Relaxed structures from a DFT study of these cases:
- (cyclopentadienyl)tris(dimethylamido)hafnium adsorbed on a full inhibitor layer of hexafluoroacetylacetone (enol) (bound by Hhfac + NH2* → C5HO2F6* + NH3; 1.7 per nm²) on amorphous Si3N4 with 4.3 NH2 and 4.3 NH per nm²
- the reaction N-H* + HfCp(NMe2)3 → N-Hf(C5H5)(NMe2)2* + HNMe2 (HfCp(NMe2)3 = (cyclopentadienyl)tris(dimethylamido)hafnium) at a full inhibitor layer of hexafluoroacetylacetone (enol) (bound by Hhfac + NH2* → C5HO2F6* + NH3; 1.7 per nm²) on amorphous Si3N4 with 4.3 NH2 and 4.3 NH per nm²
- the reaction [C5HF6O2]* + HfCp(NMe2)3 → NMe2* + [C5HF6O2]Hf(C5H5)(NMe2)2 (HfCp(NMe2)3 = (cyclopentadienyl)tris(dimethylamido)hafnium) at a full inhibitor layer of hexafluoroacetylacetone (enol) (bound by Hhfac + NH2* → C5HO2F6* + NH3; 1.7 per nm²) on amorphous Si3N4 with 4.3 NH2 and 4.3 NH per nm²
- (cyclopentadienyl)tris(dimethylamido)hafnium adsorbed on a full inhibitor layer of hexafluoroacetylacetone (enol) (bound by Hhfac + NH2* → C5HO2F6* + NH3; 1.7 per nm²), less one molecule per cell, on amorphous Si3N4 with 4.3 NH2 and 4.3 NH per nm²
- the reaction N-H* + HfCp(NMe2)3 → N-Hf(C5H5)(NMe2)2* + HNMe2 (HfCp(NMe2)3 = (cyclopentadienyl)tris(dimethylamido)hafnium) at a full inhibitor layer of hexafluoroacetylacetone (enol) (bound by Hhfac + NH2* → C5HO2F6* + NH3; 1.7 per nm²), less one molecule per cell, on amorphous Si3N4 with 4.3 NH2 and 4.3 NH per nm²
- the reaction [C5HF6O2]* + HfCp(NMe2)3 → NMe2* + [C5HF6O2]Hf(C5H5)(NMe2)2 (HfCp(NMe2)3 = (cyclopentadienyl)tris(dimethylamido)hafnium) at a full inhibitor layer of hexafluoroacetylacetone (enol) (bound by Hhfac + NH2* → C5HO2F6* + NH3; 1.7 per nm²), less one molecule per cell, on amorphous Si3N4 with 4.3 NH2 and 4.3 NH per nm²

They can include metastable forms and reference structures, such as a clean host or a free molecule. Learned potentials proposed many of the starting structures, and made any amorphous part.

A slab (C21F12H49HfN47O4Si31), relaxed in r2SCAN+rVV10 with the first 39 atoms held:
165
Lattice="10.7284 0 0 0.5929 10.8538 0 0 0 30" pbc="T T F"
H 2.188 4.547 6
H 5.754 2.33 6.18
H 10.494 4.261 6.169
H 3.997 7.335 6.398
H 6.981 8.052 6.418
H 3.483 2.948 6.589
H 6.258 10.457 6.727
H 5.228 4.859 6.786
Si 1.007 4.577 6.898
H 1.956 8.568 7.009
H 10.335 1.802 7.178
N 3.734 6.919 7.282
Si 5.192 1.868 7.478
N 3.711 2.662 7.536
N 8.811 6.255 7.483
H 2.967 10.382 7.474
N 5.474 0.144 7.553
H 8.732 0.884 7.606
H 11.187 8.916 7.608
N 0.959 6.191 7.706
Si 7.428 7.49 7.714
N 8.138 0.096 7.828
Si 4.791 5.75 7.882
Si 2.231 7.385 7.867
N 10.335 8.554 8.019
N 1.193 3.546 8.275
Si 10.277 6.88 8.401
N 3.258 10.443 8.433
Si 10.619 2.415 8.501
N 6.178 6.616 8.522
Si 6.697 0.455 8.707
N 6.376 2.136 8.839
Si 2.889 3.427 8.774
Si 9.291 9.658 8.783
Si 8.696 4.95 8.914
N 7.897 8.588 8.904
N 9.094 3.269 8.985
N 3.942 4.813 9.137
N 2.371 7.853 9.543
Si 2.258 0.798 9.612
N 0.533 1.128 9.557
Si 3.481 9.261 9.631
Si 7.503 3.026 9.84
N 9.799 5.97 9.786
N 7.27 4.736 9.883
N 3.076 2.262 9.998
N 4.981 8.645 10.023
Si 6.642 8.916 10.035
Si 6.421 6.192 10.209
N 7.101 10.528 10.348
N 9.64 10.503 10.326
Si 3.914 5.103 10.827
N 3.417 10.562 10.806
Si 10.526 0.249 10.896
Si 1.947 7.07 11.117
N 7.057 7.58 11.075
N 5.01 6.294 11.229
N 2.289 5.349 11.286
Si 10.027 5.736 11.443
N 7.81 2.457 11.458
Si 8.416 10.329 11.522
Si 3.666 2.455 11.62
N 4.63 3.806 11.606
Si 4.69 7.942 11.622
N 0.955 9.661 11.614
N 10.521 4.109 11.79
N 11.092 7.045 11.797
N 3.032 7.991 12.147
N 4.76 1.271 12.216
Si 4.4 10.711 12.238
N 10.51 1.349 12.266
Si 9.449 2.766 12.28
Si 1.433 4.25 12.391
N 8.935 8.846 12.408
H 5.106 4.014 12.482
N 8.672 5.964 12.475
Si 7.937 7.47 12.497
Si 10.629 8.573 12.478
Si 6.473 1.783 12.554
N 2.216 2.699 12.566
N 5.286 9.271 12.597
Si 2.147 9.363 12.836
N 7.401 0.391 12.903
Si 1.31 1.376 13.178
H 8.576 5.278 13.216
N 2.96 10.827 13.302
H 5.444 9.131 13.586
N 6.223 2.903 13.81
H 7.904 10.703 13.75
N 9.101 3.21 13.924
O 6.912 7.446 13.871
N 0.885 8.847 13.891
N 1.33 4.805 14.02
H 7.009 3.403 14.199
H 1.067 5.766 14.197
F 4.658 5.816 14.221
H 9.937 3.61 14.349
H 5.454 2.74 14.449
H 8.792 2.448 14.52
H 2.082 4.518 14.633
H 0.925 8.227 14.684
O 0.806 1.664 14.766
C 6.719 6.725 14.945
O 9.619 7.151 14.928
O 3.655 2.067 15.146
C 5.229 6.517 15.209
F 4.602 7.708 15.273
F 5.755 10.427 15.443
F 9.541 0.175 15.733
C 7.622 6.224 15.824
C 9.035 6.487 15.761
C 1.024 1.012 15.883
C 3.476 1.158 15.934
C 4.75 0.416 16.424
C 2.212 0.688 16.443
F 4.994 5.873 16.356
C 10.446 0.667 16.587
F 5.759 1.261 16.655
H 7.244 5.655 16.663
F 0.425 6.176 16.79
F 9.741 4.537 16.939
C 9.863 5.873 16.915
F 9.914 1.785 17.124
H 2.48 4.904 17.111
H 4.754 3.511 17.244
H 2.207 0.083 17.337
F 5.156 10.533 17.526
F 11.206 10.635 17.576
C 2.71 4.136 17.832
C 3.915 3.408 17.913
H 4.541 8.091 17.971
F 9.441 6.341 18.107
H 2.155 7.685 18.156
H 6.485 3.266 18.603
C 1.879 3.719 18.898
C 3.821 2.514 19.012
H 7.704 4.498 18.965
C 4.657 7.779 19.019
H 0.89 4.093 19.121
H 5.654 7.351 19.136
C 2.316 7.375 19.201
H 4.591 1.834 19.346
C 6.91 3.873 19.4
N 3.64 6.823 19.398
H 1.539 6.646 19.453
C 2.564 2.711 19.622
H 4.6 8.692 19.632
H 2.149 8.26 19.833
N 5.905 4.683 20.05
Hf 3.874 4.882 19.957
H 7.406 3.194 20.112
H 2.192 2.2 20.497
H 7.29 6.165 20.662
C 6.522 5.501 21.086
H 5.78 6.126 21.589
N 3.29 4.927 21.919
H 7.011 4.88 21.852
H 2.613 6.909 21.996
H 3.937 2.951 22.25
C 2.687 6.029 22.635
C 3.423 3.764 22.771
H 1.675 5.781 22.995
H 2.448 3.381 23.112
H 3.28 6.305 23.521
H 4.013 3.994 23.672

A slab (C21F12H49HfN47O4Si31), relaxed in r2SCAN+rVV10 with the first 39 atoms held:
165
Lattice="10.7284 0 0 0.5929 10.8538 0 0 0 30" pbc="T T F"
H 2.188 4.547 6
H 5.754 2.33 6.18
H 10.494 4.261 6.169
H 3.997 7.335 6.398
H 6.981 8.052 6.418
H 3.483 2.948 6.589
H 6.258 10.457 6.727
H 5.228 4.859 6.786
Si 1.007 4.577 6.898
H 1.956 8.568 7.009
H 10.335 1.802 7.178
N 3.734 6.919 7.282
Si 5.192 1.868 7.478
N 3.711 2.662 7.536
N 8.811 6.255 7.483
H 2.967 10.382 7.474
N 5.474 0.144 7.553
H 8.732 0.884 7.606
H 11.187 8.916 7.608
N 0.959 6.191 7.706
Si 7.428 7.49 7.714
N 8.138 0.096 7.828
Si 4.791 5.75 7.882
Si 2.231 7.385 7.867
N 10.335 8.554 8.019
N 1.193 3.546 8.275
Si 10.277 6.88 8.401
N 3.258 10.443 8.433
Si 10.619 2.415 8.501
N 6.178 6.616 8.522
Si 6.697 0.455 8.707
N 6.376 2.136 8.839
Si 2.889 3.427 8.774
Si 9.291 9.658 8.783
Si 8.696 4.95 8.914
N 7.897 8.588 8.904
N 9.094 3.269 8.985
N 3.942 4.813 9.137
N 2.371 7.853 9.543
Si 2.259 0.798 9.613
N 0.534 1.127 9.556
Si 3.481 9.261 9.631
Si 7.501 3.027 9.841
N 9.799 5.97 9.787
N 7.271 4.736 9.883
N 3.074 2.263 9.999
N 4.981 8.646 10.024
Si 6.641 8.917 10.034
Si 6.421 6.192 10.208
N 7.101 10.528 10.348
N 9.64 10.503 10.326
Si 3.915 5.102 10.826
N 3.416 10.562 10.807
Si 10.526 0.249 10.896
Si 1.948 7.069 11.116
N 7.056 7.581 11.074
N 5.01 6.294 11.225
N 2.291 5.348 11.286
Si 10.028 5.736 11.443
N 7.808 2.46 11.461
Si 8.416 10.329 11.522
Si 3.666 2.455 11.622
N 4.631 3.805 11.607
Si 4.691 7.941 11.622
N 0.954 9.66 11.613
N 10.522 4.109 11.794
N 11.093 7.044 11.798
N 3.032 7.991 12.147
N 4.759 1.27 12.218
Si 4.399 10.71 12.24
N 10.51 1.35 12.264
Si 9.449 2.766 12.281
Si 1.435 4.252 12.392
N 8.935 8.845 12.408
H 5.103 4.016 12.484
N 8.673 5.964 12.475
Si 7.938 7.47 12.495
Si 10.629 8.572 12.477
Si 6.47 1.781 12.557
N 2.218 2.701 12.572
N 5.284 9.27 12.601
Si 2.147 9.363 12.836
N 7.401 0.39 12.903
Si 1.309 1.377 13.178
H 8.579 5.279 13.219
N 2.958 10.828 13.302
H 5.446 9.13 13.589
N 6.215 2.892 13.823
H 7.909 10.705 13.753
N 9.098 3.21 13.924
O 6.91 7.442 13.869
N 0.885 8.845 13.889
N 1.34 4.816 14.021
F 4.643 5.855 14.124
H 7 3.392 14.216
H 1.099 5.786 14.184
H 9.932 3.61 14.353
H 8.786 2.45 14.52
H 5.452 2.714 14.466
H 2.107 4.533 14.617
H 0.922 8.233 14.689
O 0.805 1.665 14.766
C 6.719 6.679 14.914
O 9.614 7.163 14.949
O 3.651 2.026 15.213
C 5.232 6.447 15.167
F 4.615 7.629 15.364
F 5.776 10.436 15.449
F 9.52 0.128 15.663
C 7.623 6.166 15.783
C 9.028 6.474 15.76
C 0.991 0.986 15.873
C 3.443 1.097 15.971
F 5.008 5.685 16.245
C 2.165 0.633 16.446
C 4.697 0.332 16.472
C 10.395 0.637 16.538
H 7.249 5.561 16.597
F 5.673 1.171 16.833
F 9.809 4.527 16.879
C 9.835 5.87 16.933
F 0.375 6.269 16.901
F 9.835 1.758 17.043
H 2.184 4.64 17.011
H 2.136 0.004 17.324
H 4.621 3.617 17.481
F 5.054 10.354 17.494
F 11.13 10.62 17.544
H 2.394 7.753 17.626
C 2.44 3.93 17.783
C 3.722 3.392 18.033
H 3.954 7.016 18.045
F 9.309 6.237 18.116
C 3.092 7.549 18.454
C 1.544 3.377 18.735
H 0.489 3.595 18.811
H 3.454 8.523 18.821
C 3.62 2.501 19.129
H 6.971 4.993 19.13
H 0.582 7.731 19.347
H 6.052 3.511 19.45
N 2.472 6.788 19.52
H 4.427 1.937 19.573
C 2.276 2.494 19.561
C 6.314 4.486 19.857
H 6.23 7.085 19.928
Hf 3.124 4.904 19.957
N 5.14 5.282 20.144
C 1.359 7.512 20.095
H 1.886 1.928 20.392
H 1.687 8.48 20.508
C 5.564 6.581 20.647
H 6.921 4.321 20.76
H 4.708 7.234 20.823
H 0.905 6.933 20.901
H 0.557 3.533 21.429
H 6.125 6.486 21.59
N 2.254 4.719 21.795
C 1.073 4.026 22.253
H 3.771 5.967 22.568
H 0.36 4.727 22.716
C 2.868 5.444 22.893
H 1.31 3.266 23.014
H 2.179 6.193 23.313
H 3.158 4.769 23.713

A slab (C10F12H26N44O4Si31), relaxed in r2SCAN+rVV10 with the first 39 atoms held:
127
Lattice="10.7284 0 0 0.5929 10.8538 0 0 0 25" pbc="T T F"
H 2.188 4.547 6
H 5.754 2.33 6.18
H 10.494 4.261 6.169
H 3.997 7.335 6.398
H 6.981 8.052 6.418
H 3.483 2.948 6.589
H 6.258 10.457 6.727
H 5.228 4.859 6.786
Si 1.007 4.577 6.898
H 1.956 8.568 7.009
H 10.335 1.802 7.179
N 3.734 6.919 7.282
Si 5.192 1.868 7.478
N 3.711 2.662 7.536
N 8.811 6.255 7.483
H 2.967 10.382 7.474
N 5.474 0.144 7.553
H 8.732 0.884 7.606
H 11.187 8.916 7.608
N 0.959 6.191 7.706
Si 7.428 7.49 7.714
N 8.138 0.096 7.828
Si 4.791 5.75 7.882
Si 2.231 7.385 7.867
N 10.335 8.554 8.019
N 1.193 3.546 8.275
Si 10.277 6.88 8.401
N 3.258 10.443 8.433
Si 10.619 2.415 8.501
N 6.178 6.616 8.522
Si 6.697 0.455 8.707
N 6.376 2.136 8.839
Si 2.889 3.427 8.774
Si 9.291 9.658 8.783
Si 8.696 4.95 8.914
N 7.897 8.588 8.904
N 9.094 3.269 8.985
N 3.942 4.813 9.137
N 2.371 7.853 9.543
Si 2.263 0.799 9.614
N 0.539 1.134 9.557
Si 3.482 9.26 9.634
Si 7.499 3.027 9.845
N 9.794 5.971 9.785
N 7.274 4.738 9.891
N 3.077 2.264 10.002
N 4.98 8.643 10.036
Si 6.639 8.916 10.035
Si 6.415 6.191 10.208
N 7.101 10.528 10.345
N 9.642 10.519 10.319
Si 3.918 5.094 10.829
N 3.42 10.562 10.809
Si 10.526 0.264 10.894
Si 1.96 7.061 11.107
N 7.049 7.577 11.076
N 5.007 6.29 11.225
N 2.294 5.341 11.28
Si 10.036 5.741 11.439
N 7.799 2.462 11.466
Si 8.419 10.341 11.514
Si 3.67 2.454 11.625
N 4.644 3.8 11.611
Si 4.689 7.93 11.639
N 0.96 9.677 11.606
N 10.518 4.108 11.775
N 11.102 7.054 11.762
N 3.027 7.992 12.143
N 4.755 1.263 12.221
Si 4.399 10.703 12.243
N 10.509 1.36 12.267
Si 9.444 2.776 12.282
Si 1.427 4.254 12.388
Si 10.637 8.576 12.437
N 8.952 8.852 12.376
H 5.064 4.031 12.51
N 8.732 6.012 12.522
Si 7.942 7.49 12.482
Si 6.465 1.778 12.567
N 2.23 2.71 12.585
N 5.281 9.261 12.614
Si 2.142 9.36 12.829
N 7.397 0.385 12.9
Si 1.309 1.389 13.181
H 8.534 5.278 13.195
N 2.95 10.824 13.304
H 5.447 9.105 13.6
H 7.921 10.7 13.751
N 6.193 2.862 13.853
N 9.078 3.242 13.909
O 6.982 7.474 13.889
N 0.869 8.828 13.876
N 1.27 4.848 13.993
H 0.864 5.771 14.085
H 6.966 3.378 14.248
H 9.902 3.653 14.347
O 4.544 5.984 14.442
H 8.749 2.496 14.51
H 5.485 2.598 14.528
H 2.11 4.803 14.556
H 0.964 8.182 14.644
O 0.847 1.726 14.763
C 7.208 7.151 15.143
F 9.572 7.103 15.206
O 3.773 1.583 15.441
F 9.31 0.499 15.525
C 5.124 5.839 15.497
F 8.597 9.015 15.515
F 5.986 10.348 15.563
C 0.868 0.982 15.848
C 8.491 7.704 15.753
F 4.253 9.07 15.802
C 3.299 0.589 15.944
C 6.381 6.421 15.921
F 3.322 4.442 16.241
C 4.821 10.226 16.209
C 1.94 0.401 16.418
C 10.212 0.845 16.455
C 4.505 4.931 16.596
F 5.327 3.898 16.862
H 6.683 6.254 16.944
F 9.817 2.031 16.961
F 8.559 7.515 17.071
H 2.368 10.571 17.241
F 10.756 10.796 17.44
F 5.081 10.105 17.52
F 4.343 5.623 17.74

A slab (C10F12H26N44O4Si31), relaxed in r2SCAN+rVV10 with the first 39 atoms held:
127
Lattice="10.7284 0 0 0.5929 10.8538 0 0 0 25" pbc="T T F"
H 2.188 4.547 6
H 5.754 2.33 6.18
H 10.494 4.261 6.169
H 3.997 7.335 6.398
H 6.981 8.052 6.418
H 3.483 2.948 6.589
H 6.258 10.457 6.727
H 5.228 4.859 6.786
Si 1.007 4.577 6.898
H 1.956 8.568 7.009
H 10.335 1.802 7.179
N 3.734 6.919 7.282
Si 5.192 1.868 7.478
N 3.711 2.662 7.536
N 8.811 6.255 7.483
H 2.967 10.382 7.474
N 5.474 0.144 7.553
H 8.732 0.884 7.606
H 11.187 8.916 7.608
N 0.959 6.191 7.706
Si 7.428 7.49 7.714
N 8.138 0.096 7.828
Si 4.791 5.75 7.882
Si 2.231 7.385 7.867
N 10.335 8.554 8.019
N 1.193 3.546 8.275
Si 10.277 6.88 8.401
N 3.258 10.443 8.433
Si 10.619 2.415 8.501
N 6.178 6.616 8.522
Si 6.697 0.455 8.707
N 6.376 2.136 8.839
Si 2.889 3.427 8.774
Si 9.291 9.658 8.783
Si 8.696 4.95 8.914
N 7.897 8.588 8.904
N 9.094 3.269 8.985
N 3.942 4.813 9.137
N 2.371 7.853 9.543
Si 2.263 0.799 9.614
N 0.539 1.134 9.557
Si 3.482 9.26 9.634
Si 7.499 3.027 9.844
N 9.794 5.972 9.785
N 7.274 4.739 9.892
N 3.078 2.264 10.001
N 4.979 8.644 10.036
Si 6.638 8.916 10.035
Si 6.414 6.191 10.208
N 7.101 10.527 10.346
N 9.642 10.517 10.319
Si 3.918 5.094 10.828
N 3.418 10.562 10.809
Si 10.525 0.263 10.893
Si 1.959 7.061 11.106
N 7.047 7.578 11.077
N 5.007 6.289 11.225
N 2.292 5.341 11.276
Si 10.036 5.741 11.44
N 7.798 2.462 11.465
Si 8.419 10.34 11.514
Si 3.669 2.454 11.625
N 4.641 3.8 11.612
Si 4.689 7.93 11.639
N 0.959 9.677 11.608
N 10.518 4.108 11.776
N 11.102 7.053 11.766
N 3.026 7.992 12.143
N 4.755 1.263 12.221
Si 4.398 10.704 12.243
N 10.507 1.359 12.266
Si 9.443 2.776 12.281
Si 1.429 4.254 12.385
Si 10.637 8.576 12.438
N 8.951 8.852 12.377
H 5.064 4.032 12.51
N 8.731 6.012 12.522
Si 7.942 7.49 12.482
Si 6.465 1.777 12.566
N 2.228 2.708 12.582
N 5.278 9.261 12.615
Si 2.143 9.36 12.83
N 7.398 0.385 12.899
Si 1.306 1.389 13.179
H 8.533 5.277 13.195
N 2.949 10.826 13.306
H 5.45 9.109 13.6
H 7.921 10.701 13.751
N 6.195 2.861 13.852
N 9.079 3.245 13.908
O 6.978 7.471 13.888
N 0.868 8.83 13.878
N 1.284 4.849 13.992
H 0.918 5.788 14.082
H 6.966 3.379 14.245
H 9.901 3.662 14.342
H 8.753 2.5 14.513
H 5.48 2.607 14.523
O 4.544 5.978 14.457
H 2.122 4.77 14.554
H 0.964 8.181 14.645
O 0.838 1.73 14.759
C 7.202 7.164 15.146
F 9.566 7.114 15.209
O 3.753 1.642 15.424
F 9.313 0.504 15.543
C 5.118 5.855 15.517
F 8.593 9.031 15.498
F 5.994 10.426 15.512
C 8.487 7.722 15.75
C 0.871 0.996 15.85
C 3.304 0.64 15.935
C 6.373 6.447 15.934
F 4.296 9.125 15.853
C 4.855 10.302 16.204
F 3.289 4.515 16.302
C 1.951 0.431 16.419
C 10.22 0.855 16.466
C 4.5 4.956 16.625
F 5.293 3.891 16.848
F 9.825 2.041 16.973
H 6.673 6.3 16.961
F 8.554 7.548 17.071
H 2.393 10.604 17.246
F 5.165 10.225 17.508
F 10.774 10.809 17.454
F 4.4 5.632 17.786

A slab (C21F12H49HfN47O4Si31), relaxed in r2SCAN+rVV10 with the first 39 atoms held:
165
Lattice="10.7284 0 0 0.5929 10.8538 0 0 0 30" pbc="T T F"
H 2.188 4.547 6
H 5.754 2.33 6.18
H 10.494 4.261 6.169
H 3.997 7.335 6.398
H 6.981 8.052 6.417
H 3.483 2.948 6.589
H 6.258 10.457 6.727
H 5.228 4.859 6.786
Si 1.007 4.577 6.898
H 1.956 8.568 7.009
H 10.335 1.802 7.178
N 3.734 6.919 7.282
Si 5.192 1.868 7.478
N 3.711 2.662 7.536
N 8.811 6.255 7.483
H 2.967 10.382 7.474
N 5.474 0.144 7.553
H 8.732 0.884 7.606
H 11.187 8.916 7.608
N 0.959 6.191 7.706
Si 7.428 7.49 7.714
N 8.138 0.096 7.828
Si 4.791 5.75 7.882
Si 2.231 7.385 7.867
N 10.335 8.554 8.019
N 1.193 3.546 8.275
Si 10.277 6.88 8.401
N 3.258 10.443 8.433
Si 10.619 2.415 8.501
N 6.178 6.616 8.522
Si 6.697 0.455 8.707
N 6.376 2.136 8.839
Si 2.889 3.427 8.774
Si 9.291 9.658 8.783
Si 8.696 4.95 8.914
N 7.897 8.588 8.904
N 9.094 3.269 8.985
N 3.942 4.813 9.137
N 2.371 7.853 9.543
N 0.538 1.138 9.549
Si 2.26 0.798 9.615
Si 3.478 9.259 9.628
Si 7.5 3.03 9.849
N 9.79 5.97 9.787
N 7.275 4.747 9.894
N 3.05 2.275 10.018
N 4.979 8.625 9.968
Si 6.624 8.93 10.008
Si 6.409 6.193 10.215
N 7.096 10.531 10.331
N 9.647 10.54 10.294
Si 3.922 5.076 10.832
N 3.413 10.554 10.802
Si 10.532 0.275 10.884
Si 2.002 7.058 11.106
N 5.005 6.275 11.232
N 6.948 7.632 11.158
N 2.328 5.345 11.343
Si 10.064 5.732 11.441
N 7.798 2.482 11.47
N 0.969 9.669 11.546
Si 8.429 10.317 11.468
Si 3.641 2.455 11.646
N 4.657 3.774 11.597
Si 4.779 7.952 11.606
N 0.407 7.045 11.733
N 10.561 4.12 11.821
N 3.078 8.017 12.133
N 4.731 1.247 12.195
N 10.509 1.354 12.27
Si 9.463 2.789 12.277
N 8.98 8.829 12.283
Si 4.353 10.709 12.264
Si 10.658 8.565 12.371
Si 6.438 1.751 12.524
H 5.124 3.982 12.476
Si 1.457 4.309 12.539
N 8.748 6.028 12.517
Si 7.959 7.501 12.518
N 5.232 9.281 12.648
N 2.239 2.734 12.669
N 7.272 0.285 12.829
Si 2.129 9.378 12.794
H 6.181 9.535 12.897
Si 1.3 1.391 13.228
H 8.525 5.294 13.189
N 2.909 10.829 13.29
H 7.734 0.145 13.712
N 0.857 8.814 13.819
N 6.178 2.749 13.865
N 9.091 3.248 13.883
H 0.784 5.876 13.889
H 3.08 6.978 13.938
H 4.001 4.931 14.011
O 7.098 7.488 13.991
N 1.35 5.042 14.089
H 5.367 6.066 14.052
H 6.848 3.39 14.257
H 9.892 3.66 14.351
H 5.479 2.438 14.53
H 8.62 2.623 14.519
C 4.494 5.707 14.594
H 0.918 8.164 14.599
H 4.68 8.53 14.709
O 0.832 1.697 14.799
N 3.502 6.768 14.849
F 8.597 9.493 14.96
H 9.468 7.325 15.211
F 6.525 10.105 15.173
C 7.121 7.785 15.278
O 7.307 4.835 15.363
C 4.003 8.034 15.405
O 3.834 1.076 15.451
H 4.822 5.257 15.529
F 9.362 0.417 15.602
H 2.8 3.248 15.554
H 9.924 5.659 15.579
H 3.15 8.695 15.581
C 7.442 9.234 15.598
C 0.822 1.111 15.982
C 9.923 6.678 15.974
Hf 1.977 5.773 16.125
C 7.192 5.544 16.343
C 6.992 6.963 16.345
N 0.506 7.127 16.329
H 10.793 9.171 16.312
H 0.307 3.748 16.357
H 4.479 7.852 16.357
C 3.261 0.713 16.461
C 10.125 1.037 16.521
C 2.51 3.472 16.573
C 1.84 0.605 16.716
F 9.535 2.227 16.717
H 9.277 6.706 16.857
F 7.65 9.458 16.896
C 1.167 3.698 17.007
C 0.459 8.414 16.993
H 6.962 7.447 17.308
H 1.457 8.714 17.311
H 4.917 5.899 17.396
F 4.924 9.731 17.538
C 4.149 0.221 17.648
F 5.354 0.789 17.617
H 1.561 0.225 17.688
F 10.033 0.365 17.672
H 4.343 3.062 17.748
C 3.279 3.242 17.729
C 7.417 4.856 17.721
F 6.664 3.756 17.813
F 8.701 4.482 17.831
N 2.932 6.384 17.848
H 10.534 8.386 17.875
C 4.312 6.248 18.232
C 1.15 3.633 18.42
H 4.743 7.2 18.586
F 7.141 5.647 18.769
H 1.099 6.747 18.84
F 3.618 0.422 18.86
C 2.441 3.335 18.855
H 0.279 3.783 19.042
H 4.432 5.513 19.041
C 2.17 6.746 19.035
H 2.459 7.741 19.411
H 2.352 6.021 19.84
H 2.757 3.233 19.884

A slab (C19F12H42HfN46O4Si31), relaxed in r2SCAN+rVV10 with the first 39 atoms held:
155
Lattice="10.7284 0 0 0.5929 10.8538 0 0 0 30" pbc="T T F"
H 2.188 4.547 6
H 5.754 2.33 6.18
H 10.494 4.261 6.169
H 3.997 7.335 6.398
H 6.981 8.052 6.417
H 3.483 2.948 6.589
H 6.258 10.457 6.727
H 5.228 4.859 6.786
Si 1.007 4.577 6.898
H 1.956 8.568 7.009
H 10.335 1.802 7.178
N 3.734 6.919 7.282
Si 5.192 1.868 7.478
N 3.711 2.662 7.536
N 8.811 6.255 7.483
H 2.967 10.382 7.474
N 5.474 0.144 7.553
H 8.732 0.884 7.606
H 11.187 8.916 7.608
N 0.959 6.191 7.706
Si 7.428 7.49 7.714
N 8.138 0.096 7.828
Si 4.791 5.75 7.882
Si 2.231 7.385 7.867
N 10.335 8.554 8.019
N 1.193 3.546 8.275
Si 10.277 6.88 8.401
N 3.258 10.443 8.433
Si 10.619 2.415 8.501
N 6.178 6.616 8.522
Si 6.697 0.455 8.707
N 6.376 2.136 8.839
Si 2.889 3.427 8.774
Si 9.291 9.658 8.783
Si 8.696 4.95 8.914
N 7.897 8.588 8.904
N 9.094 3.269 8.985
N 3.942 4.813 9.137
N 2.371 7.853 9.543
Si 2.259 0.8 9.616
N 0.535 1.145 9.562
Si 3.469 9.262 9.636
Si 7.499 3.029 9.848
N 9.802 5.96 9.792
N 7.272 4.745 9.892
N 3.059 2.278 10.02
N 4.965 8.629 9.991
Si 6.61 8.925 9.998
Si 6.402 6.194 10.211
N 7.09 10.527 10.324
N 9.641 10.536 10.299
Si 3.92 5.085 10.83
N 3.398 10.56 10.805
Si 10.52 0.276 10.894
Si 1.994 7.068 11.104
N 6.968 7.621 11.109
N 5 6.282 11.23
N 2.311 5.349 11.297
N 7.794 2.473 11.472
Si 10.073 5.741 11.453
Si 8.416 10.293 11.465
Si 3.641 2.455 11.649
Si 4.743 7.948 11.635
N 0.955 9.68 11.577
N 4.635 3.797 11.659
N 0.408 7.052 11.756
N 10.583 4.139 11.881
N 3.053 8.022 12.131
N 4.717 1.24 12.194
N 10.486 1.371 12.281
Si 9.449 2.811 12.293
N 8.97 8.818 12.29
Si 4.336 10.699 12.265
Si 10.645 8.571 12.397
Si 6.433 1.717 12.507
Si 1.509 4.32 12.515
N 8.736 6.022 12.505
Si 7.94 7.489 12.473
H 4.929 4.111 12.58
N 2.229 2.723 12.658
N 5.198 9.275 12.677
N 7.23 0.237 12.824
Si 2.116 9.362 12.827
H 6.138 9.511 12.966
Si 1.288 1.389 13.199
H 8.544 5.273 13.17
N 2.892 10.831 13.297
H 7.645 0.079 13.726
H 1.282 6.062 13.812
O 6.958 7.527 13.839
N 6.31 2.613 13.944
N 9.01 3.319 13.876
N 0.827 8.827 13.852
H 6.582 3.581 13.954
N 1.618 5.116 14.05
H 8.348 2.784 14.423
H 9.814 3.574 14.436
H 5.443 2.493 14.451
O 5.373 5.2 14.577
H 3.278 7.476 14.601
H 0.869 8.185 14.646
O 0.864 1.711 14.807
F 9.21 0.531 15.009
H 9.419 7.087 15.081
C 6.984 7.622 15.147
F 8.717 9.207 15.159
H 10.007 5.455 15.264
F 6.699 9.946 15.377
H 4.58 8.275 15.458
C 5.903 5.465 15.642
C 3.561 7.888 15.577
O 3.63 0.89 15.726
C 7.519 8.933 15.694
C 0.615 0.937 15.843
C 9.912 6.41 15.785
H 2.913 8.756 15.785
C 6.544 6.694 16.017
C 9.846 0.858 16.136
Hf 1.976 5.558 16.091
N 0.474 6.93 16.188
F 9.323 2.034 16.536
H 2.81 2.781 16.513
H 10.892 3.301 16.462
C 2.94 0.487 16.637
F 5.229 3.353 16.577
F 7.339 3.851 16.569
H 9.239 6.263 16.643
N 3.47 6.875 16.615
C 1.494 0.345 16.68
C 6.095 4.353 16.708
H 10.424 8.746 16.873
F 7.661 8.916 17.024
C 0.884 3.722 17.132
H 6.698 6.884 17.066
F 10.131 10.832 17.091
C 2.275 3.441 17.17
C 11.064 7.936 17.215
H 1.309 8.354 17.475
H 1.666 10.694 17.536
H 4.914 7.897 17.762
F 5.338 10.281 17.783
C 3.957 7.38 17.883
C 3.681 0.21 17.981
F 6.011 4.822 17.97
C 2.85 4.295 18.134
C 0.614 4.735 18.075
H 10.614 7.527 18.135
H 10.376 5.173 18.27
H 3.267 8.11 18.327
H 3.889 4.327 18.406
F 4.122 1.371 18.486
H 4.095 6.574 18.601
C 1.828 5.095 18.685
F 3.501 10.487 18.919
H 1.954 5.861 19.435
